Relaxed structures: F-43m GaSb(111)A on R3m MoS2(0001)

4 cells of GaSb(111)A on 7 of MoS2(0001), with [1-10] along [41-50]; the film is strained by −2.7% and −2.7% in the plane and +1.5% along its normal. The learned potential PET-MAD placed the film on the substrate, for up to three pairs of terminations. DFT then relaxed up to 6 Å on each side of the interface, with the rest of the substrate held and the rest of the film rigid, and the same atoms of each slab alone.

The strained slab of F-43m GaSb(111)A alone (28 Ga and 28 Sb atoms), relaxed in r2SCAN+rVV10:
56
Lattice="-1.5888 8.2555 0 -6.3551 -5.5037 0 0 0 38.4" pbc="T T F"
Sb -4.192 -1.029 7.723
Ga -1.834 0.063 7.725
Ga -5.371 1.287 7.725
Sb -0.507 2.285 7.736
Sb -5.028 3.853 7.737
Ga -2.474 3.917 7.726
Sb -1.623 6.387 7.839
Ga -4.035 -0.589 10.395
Ga -0.846 2.198 10.41
Ga -4.817 3.574 10.41
Ga -1.637 6.333 10.517
Sb -6.404 -1.029 11.407
Sb -3.236 1.717 11.362
Sb -7.193 3.136 11.407
Sb -4.034 5.856 11.408
Ga -6.404 -1.012 14.031
Ga -3.226 1.74 14.031
Ga -7.198 3.116 14.031
Ga -4.021 5.868 14.031
Sb -4.815 -2.846 14.969
Sb -1.638 -0.095 14.969
Sb -5.61 1.281 14.969
Sb -2.432 4.033 14.969
Ga -4.815 -2.846 17.61
Ga -1.638 -0.095 17.61
Ga -5.609 1.281 17.61
Ga -2.432 4.033 17.61
Sb -4.021 -0.553 18.547
Sb -0.843 2.199 18.547
Sb -4.815 3.575 18.547
Sb -1.638 6.326 18.547
Ga -4.021 -0.553 21.188
Ga -0.843 2.199 21.188
Ga -4.815 3.575 21.188
Ga -1.638 6.326 21.188
Sb -6.404 -1.012 22.126
Sb -3.227 1.74 22.126
Sb -7.198 3.116 22.126
Sb -4.021 5.868 22.126
Ga -6.404 -1.012 24.767
Ga -3.226 1.74 24.767
Ga -7.198 3.116 24.767
Ga -4.021 5.868 24.767
Sb -4.819 -2.848 25.53
Sb -1.632 -0.098 25.739
Sb -5.616 1.277 25.746
Sb -2.428 4.041 25.755
Ga -4.837 -2.875 28.064
Ga -1.547 -0.202 28.48
Ga -5.743 1.256 28.475
Ga -2.386 4.138 28.472
Sb -4.049 -0.628 29.249
Sb -0.805 2.198 29.282
Sb -4.846 3.609 29.282
Sb -1.64 6.297 29.69
Ga -4.823 -2.883 30.717

The interface (28 Ga, 28 Mo, 56 S and 28 Sb atoms), relaxed in r2SCAN+rVV10:
140
Lattice="-1.5888 8.2555 0 -6.3551 -5.5037 0 0 0 64" pbc="T T F"
S -6.357 -1.825 7.49
S -3.18 -1.825 7.49
S -4.768 0.927 7.49
S -1.591 0.926 7.49
S -6.357 3.678 7.49
S -3.18 3.678 7.49
S -1.591 6.43 7.49
Mo -4.769 -2.743 9.044
Mo -6.358 0.008 9.044
Mo -3.18 0.008 9.044
Mo -0.003 0.009 9.044
Mo -4.769 2.76 9.044
Mo -1.591 2.76 9.044
Mo -3.18 5.512 9.044
S -6.357 -1.824 10.598
S -3.18 -1.824 10.598
S -4.768 0.928 10.598
S -1.591 0.928 10.598
S -6.357 3.679 10.598
S -3.179 3.679 10.598
S -1.591 6.431 10.598
S -4.766 -2.752 13.633
S -6.355 0 13.633
S -3.178 0 13.633
S 0 0 13.633
S -4.766 2.752 13.633
S -1.589 2.752 13.633
S -3.178 5.504 13.633
Mo -6.355 -3.669 15.187
Mo -4.766 -0.917 15.187
Mo -1.589 -0.917 15.187
Mo -6.355 1.835 15.187
Mo -3.178 1.835 15.187
Mo -4.766 4.586 15.187
Mo -1.589 4.586 15.187
S -4.766 -2.752 16.742
S -6.355 0 16.742
S -3.178 0 16.742
S 0 0 16.742
S -4.766 2.752 16.742
S -1.589 2.752 16.742
S -3.178 5.504 16.742
S -6.355 -3.669 19.836
S -4.766 -0.917 19.836
S -1.589 -0.917 19.836
S -6.355 1.835 19.836
S -3.178 1.835 19.836
S -4.766 4.586 19.836
S -1.589 4.586 19.836
Mo -6.355 -1.835 21.39
Mo -3.178 -1.835 21.39
Mo -4.766 0.917 21.39
Mo -1.589 0.917 21.39
Mo -6.355 3.669 21.39
Mo -3.178 3.669 21.39
Mo -1.589 6.421 21.39
S -6.355 -3.669 22.945
S -4.766 -0.917 22.945
S -1.589 -0.917 22.945
S -6.355 1.835 22.945
S -3.178 1.835 22.945
S -4.766 4.586 22.945
S -1.589 4.586 22.945
S -6.346 -1.869 25.991
S -3.17 -1.862 25.997
S -4.758 0.891 25.987
S -1.58 0.891 25.985
S -6.34 3.646 25.992
S -3.17 3.643 25.997
S -1.586 6.389 25.987
Mo -6.352 -0.033 27.534
Mo -3.168 -0.025 27.544
Mo -7.929 2.721 27.533
Mo -4.759 2.724 27.548
Mo -1.581 2.723 27.546
Mo -3.169 5.478 27.549
Mo -4.759 -2.779 27.552
S -6.349 -1.861 29.106
S -3.168 -1.855 29.109
S -4.768 0.885 29.086
S -1.568 0.887 29.084
S -6.35 3.64 29.105
S -3.169 3.64 29.109
S -1.576 6.394 29.1
Sb -3.171 0.646 31.87
Ga -3.856 -1.288 33.728
Ga -1.122 1.034 33.69
Ga -4.538 2.215 33.696
Ga -1.586 5.242 34.366
Sb -4.095 4.754 34.547
Sb -6.274 -2.197 34.558
Sb -7.096 2.154 34.551
Sb -3.158 0.675 35.305
Ga -6.326 -2.106 37.312
Ga -7.128 2.071 37.311
Ga -3.986 4.789 37.307
Ga -3.165 0.666 37.789
Sb -4.754 -3.919 38.362
Sb -1.576 -1.167 38.362
Sb -5.548 0.209 38.362
Sb -2.37 2.961 38.362
Ga -4.753 -3.919 41.003
Ga -1.576 -1.167 41.003
Ga -5.548 0.209 41.003
Ga -2.37 2.961 41.003
Sb -3.959 -1.625 41.941
Sb -0.782 1.126 41.941
Sb -4.754 2.502 41.941
Sb -1.576 5.254 41.941
Ga -3.959 -1.625 44.582
Ga -0.781 1.127 44.582
Ga -4.753 2.502 44.582
Ga -1.576 5.254 44.582
Sb -6.342 -2.084 45.52
Sb -3.165 0.668 45.52
Sb -7.137 2.044 45.52
Sb -3.959 4.795 45.52
Ga -6.342 -2.084 48.16
Ga -3.165 0.668 48.16
Ga -7.137 2.044 48.16
Ga -3.959 4.796 48.16
Sb -4.754 -3.919 49.098
Sb -1.576 -1.167 49.098
Sb -5.548 0.209 49.098
Sb -2.37 2.961 49.098
Ga -4.75 -3.929 51.748
Ga -1.575 -1.17 51.728
Ga -5.545 0.208 51.749
Ga -2.377 2.957 51.749
Sb -3.96 -1.635 52.697
Sb -0.781 1.126 52.7
Sb -4.754 2.496 52.672
Sb -1.575 5.246 52.699
Ga -3.419 -1.538 55.297
Ga -0.959 0.604 55.296
Ga -4.758 2.494 55.301
Ga -1.937 5.66 55.297
Sb -3.228 0.723 56.553
Sb -7.051 2.052 56.564
Sb -3.989 4.694 56.562

The strained slab of F-43m GaSb(111)A alone (28 Ga and 28 Sb atoms), relaxed in r2SCAN+rVV10:
56
Lattice="-1.5888 8.2555 0 -6.3551 -5.5037 0 0 0 38.4" pbc="T T F"
Sb -3.172 0.617 6.803
Ga -3.832 -1.29 8.705
Ga -1.167 1 8.695
Ga -4.512 2.159 8.694
Ga -1.579 5.211 9.411
Sb -6.262 -2.234 9.557
Sb -7.096 2.132 9.552
Sb -4.094 4.721 9.556
Sb -3.168 0.632 10.333
Ga -6.322 -2.137 12.318
Ga -7.125 2.044 12.318
Ga -3.986 4.759 12.317
Ga -3.163 0.637 12.811
Sb -4.751 -3.948 13.377
Sb -1.574 -1.196 13.377
Sb -5.546 0.18 13.377
Sb -2.368 2.931 13.377
Ga -4.751 -3.948 16.018
Ga -1.574 -1.196 16.018
Ga -5.546 0.18 16.018
Ga -2.368 2.932 16.018
Sb -3.957 -1.655 16.956
Sb -0.779 1.097 16.956
Sb -4.751 2.473 16.956
Sb -1.574 5.225 16.956
Ga -3.957 -1.655 19.597
Ga -0.779 1.097 19.597
Ga -4.751 2.473 19.597
Ga -1.574 5.225 19.597
Sb -6.34 -2.114 20.535
Sb -3.163 0.638 20.535
Sb -7.135 2.014 20.535
Sb -3.957 4.766 20.535
Ga -6.34 -2.114 23.175
Ga -3.162 0.638 23.175
Ga -7.134 2.014 23.175
Ga -3.957 4.766 23.175
Sb -4.751 -3.948 24.113
Sb -1.574 -1.196 24.113
Sb -5.546 0.18 24.113
Sb -2.368 2.931 24.113
Ga -1.572 -1.2 26.743
Ga -4.748 -3.959 26.763
Ga -5.543 0.178 26.764
Ga -2.374 2.927 26.764
Sb -3.958 -1.665 27.712
Sb -0.779 1.096 27.715
Sb -4.752 2.466 27.687
Sb -1.572 5.216 27.714
Ga -3.417 -1.568 30.312
Ga -0.957 0.574 30.311
Ga -4.756 2.464 30.316
Ga -1.935 5.63 30.312
Sb -3.225 0.694 31.568
Sb -7.049 2.022 31.579
Sb -3.986 4.665 31.577
